Relaxed structures: Cu(111) on TeO2(101) (paratellurite structure)

The metal film is strained to fit the substrate, and the learned potential PET-MAD placed it. DFT then relaxed the substrate's upper half and the film's two nearest planes, with the rest of the film rigid.

The substrate's slab alone (24 O and 12 Te atoms), relaxed in r2SCAN+rVV10:
36
Lattice="0 4.7876 0 -9.0077 0 0 0 0 30.1763" pbc="T T F"
O -5.053 0.873 5.5
Te -6.805 0.039 5.586
O -8.861 4.063 5.708
O -2.329 0.701 5.995
Te -3.59 2.063 6.303
O -7.541 1.398 6.652
O -6.134 3.712 7.035
Te -0.887 4.584 7.188
O -2.133 3.184 7.422
O -4.24 1.671 8.042
Te -6.954 2.504 8.329
O -8.699 3.139 8.345
Te -3.885 0.102 9.475
O -2.103 0.656 9.65
O -6.538 4.107 9.624
O -8.51 1.106 10.205
Te -0.969 2.279 10.493
O -4.771 1.241 10.691
O -3.424 3.658 11.157
Te -7.202 4.657 11.335
O -8.685 3.5 11.61
O -1.646 1.704 12.178
O -6.095 3.042 12.16
Te -4.306 2.489 12.339
Te -1.246 0.11 13.477
O -8.498 0.721 13.479
O -3.976 4.043 13.789
O -6.043 0.851 14.385
Te -7.332 2.212 14.627
O -2.075 1.338 14.749
O -0.707 3.815 15.19
Te -4.621 4.459 15.521
O -5.95 3.162 15.847
O -8.367 1.676 16.098
Te -1.427 2.425 16.224
O -3.204 3.216 16.323

The substrate's slab alone (24 O and 12 Te atoms), relaxed in r2SCAN+rVV10:
36
Lattice="0 4.7876 0 -9.0077 0 0 0 0 30.1763" pbc="T T F"
O -5.053 0.873 5.5
Te -6.805 0.039 5.586
O -8.861 4.063 5.708
O -2.329 0.701 5.995
Te -3.59 2.063 6.303
O -7.541 1.398 6.652
O -6.134 3.712 7.035
Te -0.887 4.584 7.188
O -2.133 3.184 7.422
O -4.24 1.671 8.042
Te -6.954 2.504 8.329
O -8.699 3.139 8.345
Te -3.885 0.102 9.475
O -2.103 0.656 9.65
O -6.538 4.107 9.624
O -8.51 1.106 10.205
Te -0.969 2.279 10.493
O -4.771 1.241 10.691
O -3.421 3.659 11.153
Te -7.202 4.657 11.335
O -8.684 3.5 11.61
O -1.656 1.711 12.178
O -6.091 3.039 12.158
Te -4.302 2.49 12.337
Te -1.244 0.112 13.474
O -8.506 0.743 13.464
O -3.966 4.048 13.782
O -6.07 0.782 14.394
Te -7.313 2.184 14.626
O -2.067 1.319 14.766
O -0.668 3.788 15.152
Te -4.614 4.447 15.517
O -5.88 3.089 15.829
O -8.351 1.665 16.1
Te -1.4 2.429 16.22
O -3.154 3.257 16.32

The strained film alone (32 Cu atoms), relaxed in r2SCAN+rVV10:
32
Lattice="0 4.7876 0 -9.0077 0 0 0 0 30.1763" pbc="T T F"
Cu -8.439 0.137 18.233
Cu -3.935 0.137 18.233
Cu -6.187 1.333 18.233
Cu -1.683 1.333 18.233
Cu -8.439 2.53 18.233
Cu -3.935 2.53 18.233
Cu -6.187 3.727 18.233
Cu -1.683 3.727 18.233
Cu -7.033 0.136 20.286
Cu -2.53 0.136 20.286
Cu -4.782 1.333 20.286
Cu -0.278 1.333 20.286
Cu -7.033 2.53 20.286
Cu -2.53 2.53 20.286
Cu -4.782 3.727 20.286
Cu -0.278 3.727 20.286
Cu -5.623 0.136 22.35
Cu -1.119 0.136 22.35
Cu -7.875 1.333 22.35
Cu -3.371 1.333 22.35
Cu -5.623 2.529 22.35
Cu -1.119 2.529 22.35
Cu -7.875 3.726 22.35
Cu -3.371 3.726 22.35
Cu -8.626 0.136 24.406
Cu -4.122 0.136 24.406
Cu -6.374 1.333 24.406
Cu -1.87 1.333 24.406
Cu -8.626 2.529 24.406
Cu -4.122 2.529 24.406
Cu -6.374 3.726 24.406
Cu -1.87 3.726 24.406
